Relaxed structures from a DFT study of these cases:
- the reaction Al* + F* + Hacac(g) → Al(acac)* + HF(g) at a top Al atom (originally bonded to 2 O and 2 F) on amorphous Al2O3 with 7.2 F per nm²
- the reaction Al(acac)* + 2 F* → Al vacancy + AlF2(acac)(g) at a top Al atom (originally bonded to 2 O and 2 F) on amorphous Al2O3 with 7.2 F per nm²
- the reaction Al* + 3 F* → Al vacancy + AlF3(g) at a top Al atom (originally bonded to 2 O and 2 F) on amorphous Al2O3 with 7.2 F per nm²
- the reaction Al* + 3 F* + Hacac(g) → Al vacancy + AlF2(acac)(g) + HF(g) at a top Al atom (originally bonded to 2 O and 2 F) on amorphous Al2O3 with 7.2 F per nm²
- the reaction Al* + F* + Sn(acac)2(g) → Al(acac)* + SnF(acac)(g) at a top Al atom (originally bonded to 2 O and 2 F) on amorphous Al2O3 with 7.2 F per nm²
- the reaction Al* + 3 F* + Sn(acac)2(g) → Al vacancy + AlF2(acac)(g) + SnF(acac)(g) at a top Al atom (originally bonded to 2 O and 2 F) on amorphous Al2O3 with 7.2 F per nm²
- a top Al atom (originally bonded to 2 O and 2 F) carrying 1 acac (the surface has 1 F fewer) on amorphous Al2O3 with 7.2 F per nm²

They can include metastable forms and reference structures, such as a clean host or a free molecule. Learned potentials proposed many of the starting structures, and made any amorphous part.

A slab (Al36C5F7H13O55), relaxed in r2SCAN+rVV10 with the first 52 atoms held:
116
Lattice="10.3634 0 0 -0.0736 10.699 0 0 0 30" pbc="T T F"
H 0.559 4.656 6
H 9.607 0.713 6.199
H 5.632 10.403 6.731
O 0.467 5.129 6.829
O 9.748 10.666 6.761
H 9.216 6.821 7.071
O 5.081 10.394 7.52
H 5.85 3.325 7.611
H 1.074 0.032 7.696
O 8.667 6.339 7.703
O 9.895 2.857 7.856
O 7.309 9.059 7.923
O 7.394 1.112 8.008
O 5.21 2.731 8.013
O 2.407 3.369 8.13
Al 9.449 4.684 8.081
Al 1.776 5.05 8.104
O 2.843 6.349 8.106
Al 8.641 10.293 8.097
O 1.708 0.529 8.281
Al 1.059 2.227 8.485
Al 5.694 1.061 8.626
O 7.882 4.029 8.639
O 9.609 8.793 8.656
Al 8.473 2.212 8.85
Al 5.698 9.097 8.78
Al 8.071 7.672 8.858
O 3.776 9.044 9.201
Al 3.864 3.176 9.336
O 0.419 4.942 9.326
O 9.387 0.712 9.424
Al 3.141 7.388 9.432
O 4.031 1.361 9.509
O 6.329 7.542 9.528
Al 2.936 10.63 9.5
O 5.972 10.427 9.972
Al 6.879 4.149 10.114
O 0.801 2.328 10.245
O 5.134 4.168 10.174
Al 10.305 8.272 10.16
O 1.593 7.613 10.329
O 9.011 7.104 10.36
O 7.605 2.534 10.503
O 2.728 4.054 10.619
Al 0.226 0.58 10.739
O 4.096 6.629 10.674
Al 0.954 4.024 10.781
O 1.936 10.629 10.955
O 7.274 5.504 11.122
Al 5.875 6.843 11.183
O 9.971 9.604 11.252
Al 4.009 4.947 11.604
Al 5.907 10.114 11.648
Al 8.89 5.884 11.674
O 10.034 4.49 11.904
Al 1.984 7.339 12.039
Al 8.093 1.852 12.075
O 9.811 1.319 12.199
O 6.347 8.45 12.205
O 2.365 5.738 12.419
O 6.946 0.584 12.533
O 5.282 5.869 12.578
O 4.436 10.577 12.577
O 0.322 7.504 12.697
Al 2.593 10.463 12.694
Al 10.032 9.191 12.95
O 2.826 8.536 13.057
O 8.021 3.154 13.236
O 3.722 3.957 13.21
O 2.321 1.533 13.265
O 8.673 5.869 13.49
Al 0.532 1.251 13.646
O 0.953 10.218 13.56
Al 9.602 4.128 13.749
Al 5.546 0.526 13.931
Al 7.03 8.524 13.914
O 8.786 8.475 13.934
Al 2.397 4.948 14.029
Al 3.647 2.439 14.109
O 5.502 2.264 14.17
Al 5.161 5.875 14.288
Al 10.083 6.833 14.302
O 0.647 5.248 14.384
F 9.242 0.244 14.493
O 0.011 2.651 14.553
Al 6.981 3.125 14.704
Al 2.822 7.91 14.725
O 3.481 6.259 14.814
O 6.459 7.092 14.754
O 6.542 10.056 14.769
F 3.979 0.712 14.949
O 6.194 4.692 15.086
Al 7.685 5.759 15.077
F 1.108 7.735 15.179
F 2.715 3.463 15.289
O 8.57 4.213 15.407
Al 7.983 0.142 15.692
O 7.74 1.894 15.836
F 9.03 6.715 15.809
F 3.522 8.901 15.836
Al 9.403 2.751 16.088
O 9.993 1.164 16.816
H 1.631 9.96 16.887
F 8.106 9.817 16.978
O 10.277 3.698 17.367
C 0.652 0.95 17.568
H 0.111 9.588 17.713
C 0.99 10.232 17.734
H 2.207 5.002 17.836
C 0.953 3.328 18.026
C 1.353 1.999 18.16
C 1.739 4.433 18.644
H 1.573 10.08 18.64
H 2.229 1.772 18.749
H 1.067 5.116 19.166
H 2.512 4.071 19.317

A slab (Al36C5F7H13O55), relaxed in r2SCAN+rVV10 with the first 52 atoms held:
116
Lattice="10.3634 0 0 -0.0736 10.699 0 0 0 30" pbc="T T F"
H 0.559 4.656 6
H 9.607 0.713 6.199
H 5.632 10.403 6.731
O 0.467 5.129 6.829
O 9.748 10.666 6.761
H 9.216 6.821 7.071
O 5.081 10.394 7.52
H 5.85 3.325 7.611
H 1.074 0.032 7.696
O 8.667 6.339 7.703
O 9.895 2.857 7.856
O 7.309 9.059 7.923
O 7.394 1.112 8.008
O 5.21 2.731 8.013
O 2.407 3.369 8.13
Al 9.449 4.684 8.081
Al 1.776 5.05 8.104
O 2.843 6.349 8.106
Al 8.641 10.293 8.097
O 1.708 0.529 8.281
Al 1.059 2.227 8.485
Al 5.694 1.061 8.626
O 7.882 4.029 8.639
O 9.609 8.793 8.656
Al 8.473 2.212 8.85
Al 5.698 9.097 8.78
Al 8.071 7.672 8.858
O 3.776 9.044 9.201
Al 3.864 3.176 9.336
O 0.419 4.942 9.326
O 9.387 0.712 9.424
Al 3.141 7.388 9.432
O 4.031 1.361 9.509
O 6.329 7.542 9.528
Al 2.936 10.63 9.5
O 5.972 10.427 9.972
Al 6.879 4.149 10.114
O 0.801 2.328 10.245
O 5.134 4.168 10.174
Al 10.305 8.272 10.16
O 1.593 7.613 10.329
O 9.011 7.104 10.36
O 7.605 2.534 10.503
O 2.728 4.054 10.619
Al 0.226 0.58 10.739
O 4.096 6.629 10.674
Al 0.954 4.024 10.781
O 1.936 10.629 10.955
O 7.274 5.504 11.122
Al 5.875 6.843 11.183
O 9.971 9.604 11.252
Al 4.009 4.947 11.604
Al 5.91 10.099 11.645
Al 8.892 5.877 11.675
O 10.036 4.483 11.909
Al 1.96 7.341 12.046
Al 8.095 1.842 12.066
O 9.832 1.361 12.171
O 6.362 8.436 12.207
O 2.35 5.74 12.421
O 6.936 0.583 12.515
O 5.282 5.871 12.577
O 4.437 10.545 12.577
O 0.299 7.517 12.696
Al 2.596 10.444 12.692
Al 9.99 9.222 12.977
O 2.802 8.534 13.072
O 2.342 1.537 13.228
O 8.019 3.144 13.225
O 3.728 3.978 13.217
O 8.661 5.842 13.494
Al 0.568 1.28 13.593
O 0.943 10.238 13.575
Al 9.594 4.105 13.765
Al 5.552 0.505 13.923
Al 7.02 8.485 13.924
Al 2.384 4.95 14.034
O 8.788 8.412 13.979
O 5.484 2.249 14.119
Al 3.652 2.441 14.085
F 9.08 0.156 14.201
Al 5.143 5.849 14.286
Al 10.059 6.826 14.291
O 0.631 5.232 14.385
O -0.009 2.596 14.579
Al 6.956 3.097 14.67
Al 2.799 7.906 14.742
O 3.469 6.258 14.817
O 6.45 7.058 14.773
O 6.539 10.024 14.757
F 3.978 0.701 14.942
O 6.179 4.658 15.075
Al 7.675 5.711 15.073
F 1.081 7.719 15.181
F 2.699 3.435 15.265
O 8.567 4.168 15.41
Al 8.054 0.099 15.63
O 7.677 1.831 15.766
F 9.016 6.667 15.828
F 3.466 8.904 15.867
Al 9.328 2.645 16.083
H 2.138 0.45 16.465
O 9.722 0.718 16.49
O 7.927 9.52 16.907
C 0.21 0.05 17.211
C 1.561 0.633 17.38
H 1.488 1.711 17.528
F 9.899 3.112 17.578
C 8.836 9.018 17.663
C 10.131 9.534 17.769
H 7.524 7.401 18.084
H 2.103 0.164 18.198
H 0.488 9.005 18.376
C 8.425 7.851 18.494
H 9.223 7.114 18.565
H 8.202 8.203 19.506

A slab (Al36C5F7H13O55), relaxed in r2SCAN+rVV10 with the first 52 atoms held:
116
Lattice="10.3634 0 0 -0.0736 10.699 0 0 0 30" pbc="T T F"
H 0.559 4.656 6
H 9.607 0.713 6.199
H 5.632 10.403 6.731
O 0.467 5.129 6.829
O 9.748 10.666 6.761
H 9.216 6.821 7.071
O 5.081 10.394 7.52
H 5.85 3.325 7.611
H 1.074 0.032 7.696
O 8.667 6.339 7.703
O 9.895 2.857 7.856
O 7.309 9.059 7.923
O 7.394 1.112 8.008
O 5.21 2.731 8.013
O 2.407 3.369 8.13
Al 9.449 4.684 8.081
Al 1.776 5.05 8.104
O 2.843 6.349 8.106
Al 8.641 10.293 8.097
O 1.708 0.529 8.281
Al 1.059 2.227 8.485
Al 5.694 1.061 8.626
O 7.882 4.029 8.639
O 9.609 8.793 8.656
Al 8.473 2.212 8.85
Al 5.698 9.097 8.78
Al 8.071 7.672 8.858
O 3.776 9.044 9.201
Al 3.864 3.176 9.336
O 0.419 4.942 9.326
O 9.387 0.712 9.424
Al 3.141 7.388 9.432
O 4.031 1.361 9.509
O 6.329 7.542 9.528
Al 2.936 10.63 9.5
O 5.972 10.427 9.972
Al 6.879 4.149 10.114
O 0.801 2.328 10.245
O 5.134 4.168 10.174
Al 10.305 8.272 10.16
O 1.593 7.613 10.329
O 9.011 7.104 10.36
O 7.605 2.534 10.503
O 2.728 4.054 10.619
Al 0.226 0.58 10.739
O 4.096 6.629 10.674
Al 0.954 4.024 10.781
O 1.936 10.629 10.955
O 7.274 5.504 11.122
Al 5.875 6.843 11.183
O 9.971 9.604 11.252
Al 4.009 4.947 11.604
Al 5.926 10.132 11.646
Al 8.881 5.863 11.703
O 10.054 4.485 11.906
Al 8.099 1.87 12.072
Al 1.956 7.4 12.067
O 9.807 1.28 12.236
O 6.353 8.448 12.166
O 6.976 0.591 12.54
O 2.357 5.811 12.46
O 4.451 10.604 12.544
O 5.297 5.862 12.566
Al 2.628 10.467 12.679
O 0.286 7.621 12.829
Al 10.014 9.3 12.981
O 3.72 3.959 13.139
O 2.839 8.584 13.058
O 2.401 1.57 13.16
O 8.041 3.212 13.183
O 8.804 5.909 13.522
Al 0.685 1.34 13.558
O 0.951 10.298 13.582
Al 9.592 4.126 13.784
Al 5.538 0.567 13.914
Al 6.948 8.557 13.875
Al 2.511 4.953 14.039
O 8.607 9.257 14.033
O 5.502 2.311 14.057
Al 3.69 2.467 14.061
Al 5.312 5.88 14.277
Al -0.043 6.65 14.326
O 0.764 5.1 14.405
O 0.013 2.592 14.514
Al 6.987 3.128 14.632
O 6.589 7.084 14.707
Al 2.983 7.908 14.717
O 6.333 9.995 14.736
O 3.622 6.253 14.793
F 3.973 0.789 14.925
O 6.248 4.672 15.117
F 1.307 7.621 15.182
F 2.813 3.467 15.264
Al 7.993 10.516 15.413
O 7.705 1.643 15.481
O 8.625 4.117 15.457
Al 7.732 5.775 15.498
F 9.721 0.386 15.728
F 9.279 6.837 15.709
F 3.74 8.915 15.768
Al 9.295 2.421 15.934
O 7.776 9.35 16.797
H 5.471 0.083 17.176
O 7.396 6.25 17.191
F 9.759 2.456 17.517
C 6.8 9.278 17.633
H 6.901 0.681 18.04
C 6.563 6.745 18.014
C 6.109 10.561 17.981
H 5.199 5.132 18.122
C 6.31 8.108 18.228
C 5.788 5.742 18.814
H 5.546 10.492 18.908
H 5.533 8.292 18.956
H 6.491 5.066 19.304
H 5.129 6.192 19.551

A slab (Al36C5F7H13O55), relaxed in r2SCAN+rVV10 with the first 52 atoms held:
116
Lattice="10.3634 0 0 -0.0736 10.699 0 0 0 30" pbc="T T F"
H 0.559 4.656 6
H 9.607 0.713 6.199
H 5.632 10.403 6.731
O 0.467 5.129 6.829
O 9.748 10.666 6.761
H 9.216 6.821 7.071
O 5.081 10.394 7.52
H 5.85 3.325 7.611
H 1.074 0.032 7.696
O 8.667 6.339 7.703
O 9.895 2.857 7.856
O 7.309 9.059 7.923
O 7.394 1.112 8.008
O 5.21 2.731 8.013
O 2.407 3.369 8.13
Al 9.449 4.684 8.081
Al 1.776 5.05 8.104
O 2.843 6.349 8.106
Al 8.641 10.293 8.097
O 1.708 0.529 8.281
Al 1.059 2.227 8.485
Al 5.694 1.061 8.626
O 7.882 4.029 8.639
O 9.609 8.793 8.656
Al 8.473 2.212 8.85
Al 5.698 9.097 8.78
Al 8.071 7.672 8.858
O 3.776 9.044 9.201
Al 3.864 3.176 9.336
O 0.419 4.942 9.326
O 9.387 0.712 9.424
Al 3.141 7.388 9.432
O 4.031 1.361 9.509
O 6.329 7.542 9.528
Al 2.936 10.63 9.5
O 5.972 10.427 9.972
Al 6.879 4.149 10.114
O 0.801 2.328 10.245
O 5.134 4.168 10.174
Al 10.305 8.272 10.16
O 1.593 7.613 10.329
O 9.011 7.104 10.36
O 7.605 2.534 10.503
O 2.728 4.054 10.619
Al 0.226 0.58 10.739
O 4.096 6.629 10.674
Al 0.954 4.024 10.781
O 1.936 10.629 10.955
O 7.274 5.504 11.122
Al 5.875 6.843 11.183
O 9.971 9.604 11.252
Al 4.009 4.947 11.604
Al 8.889 5.874 11.678
Al 5.927 10.094 11.653
O 10.047 4.486 11.913
Al 1.976 7.356 12.041
Al 8.085 1.847 12.069
O 9.805 1.301 12.217
O 6.358 8.444 12.229
O 2.358 5.765 12.425
O 6.991 0.543 12.546
O 5.282 5.875 12.575
O 4.455 10.566 12.576
O 0.317 7.52 12.721
Al 2.622 10.454 12.684
Al 10.037 9.2 12.949
O 2.784 8.577 13.063
O 2.376 1.546 13.175
O 8.024 3.199 13.165
O 3.699 3.977 13.173
Al 0.648 1.331 13.549
O 8.7 5.901 13.491
O 0.89 10.284 13.612
Al 9.598 4.095 13.776
Al 5.578 0.551 13.923
O 5.48 2.302 13.966
Al 2.422 4.957 14.029
Al 7.036 8.59 13.975
O 8.782 8.658 13.979
Al 3.673 2.461 14.057
Al 5.192 5.93 14.286
Al 10.144 6.78 14.307
O 0.665 5.192 14.382
O 10.316 2.535 14.564
Al 6.923 3.137 14.586
Al 2.837 7.933 14.736
O 3.504 6.289 14.799
O 6.509 7.1 14.761
O 6.442 10.056 14.843
F 3.995 0.806 14.937
O 6.191 4.699 15.042
Al 7.707 5.73 15.067
F 2.711 3.45 15.235
F 1.131 7.701 15.182
O 8.577 4.162 15.377
O 7.58 1.818 15.581
F 9.079 6.689 15.784
F 3.519 8.971 15.804
Al 9.2 2.502 16.004
H 1.744 0.365 16.065
Al 7.442 0.113 16.272
O 9.37 0.492 16.374
O 7.758 9.115 16.926
C 10.231 10.547 17.049
C 1.295 0.457 17.06
H 1.234 1.518 17.311
F 9.786 2.891 17.51
F 6.484 0.503 17.581
C 8.72 8.71 17.642
C 9.968 9.364 17.696
H 1.888 10.645 17.75
H 7.6 6.966 18.142
H 0.399 8.909 18.269
H 9.354 6.835 18.486
C 8.489 7.496 18.479
H 8.313 7.824 19.508
